Relaxed structures: P42/mnm TiO2(110) on I41/amd ZrSiO4(100)

2 cells of TiO2(110) on 1 of ZrSiO4(100), with [001] along [001]; the film is strained by +1.8% and +1.3% in the plane and −0.2% along its normal. The learned potential PET-MAD placed the film on the substrate, for up to three pairs of terminations. DFT then relaxed up to 6 Å on each side of the interface, with the rest of the substrate held and the rest of the film rigid, and the same atoms of each slab alone.

The strained slab of P42/mnm TiO2(110) alone (48 O and 24 Ti atoms), relaxed in r2SCAN+rVV10:
72
Lattice="5.9897 0 0 0 6.6055 0 0 0 32" pbc="T T F"
O 1.47 2.996 6.696
O 4.464 2.996 6.696
Ti 2.961 2.99 7.74
Ti 5.956 2.99 7.74
O 2.968 0.923 7.783
O 5.963 0.923 7.783
O 2.968 5.064 7.795
O 5.963 5.064 7.795
Ti 1.474 6.296 8.087
Ti 4.468 6.295 8.087
O 1.477 2.995 9.208
O 4.472 2.995 9.208
O 1.474 6.318 9.889
O 4.469 6.318 9.889
Ti 1.475 3.133 11.053
Ti 4.47 3.133 11.053
O 2.973 4.31 11.143
O 5.968 4.31 11.143
O 2.973 1.692 11.163
O 5.968 1.691 11.164
Ti 2.974 6.474 11.238
Ti 5.969 6.474 11.238
O 1.475 6.309 12.403
O 4.47 6.309 12.403
O 1.475 3.006 13.124
O 4.47 3.006 13.124
O 2.974 0.986 14.383
O 5.969 0.986 14.383
Ti 2.973 3.007 14.382
Ti 5.968 3.007 14.382
O 2.972 5.027 14.38
O 5.966 5.027 14.38
Ti 1.476 6.309 14.382
Ti 4.47 6.309 14.382
O 1.475 3.007 15.64
O 4.47 3.007 15.64
O 1.475 6.309 16.36
O 4.47 6.309 16.36
O 2.972 1.724 17.616
O 5.966 1.724 17.616
Ti 1.476 3.007 17.618
Ti 4.47 3.007 17.618
O 2.974 4.289 17.619
O 5.969 4.289 17.619
Ti 2.973 6.309 17.618
Ti 5.968 6.309 17.618
O 1.475 6.309 18.876
O 4.47 6.309 18.876
O 1.475 3.006 19.596
O 4.47 3.006 19.596
Ti 2.967 3.186 20.754
Ti 5.962 3.186 20.754
O 2.973 4.997 20.838
O 5.968 4.997 20.838
O 2.974 1.01 20.865
O 5.969 1.01 20.865
Ti 1.477 6.445 20.952
Ti 4.472 6.445 20.952
O 1.477 3.023 22.102
O 4.471 3.023 22.102
O 1.478 6.292 22.796
O 4.473 6.292 22.796
Ti 1.478 2.996 23.9
Ti 4.473 2.996 23.9
O 2.977 1.759 24.196
O 5.971 1.759 24.196
O 2.978 4.224 24.213
O 5.973 4.224 24.213
Ti 2.976 6.298 24.262
Ti 5.971 6.298 24.262
O 1.478 6.301 25.307
O 4.473 6.301 25.307
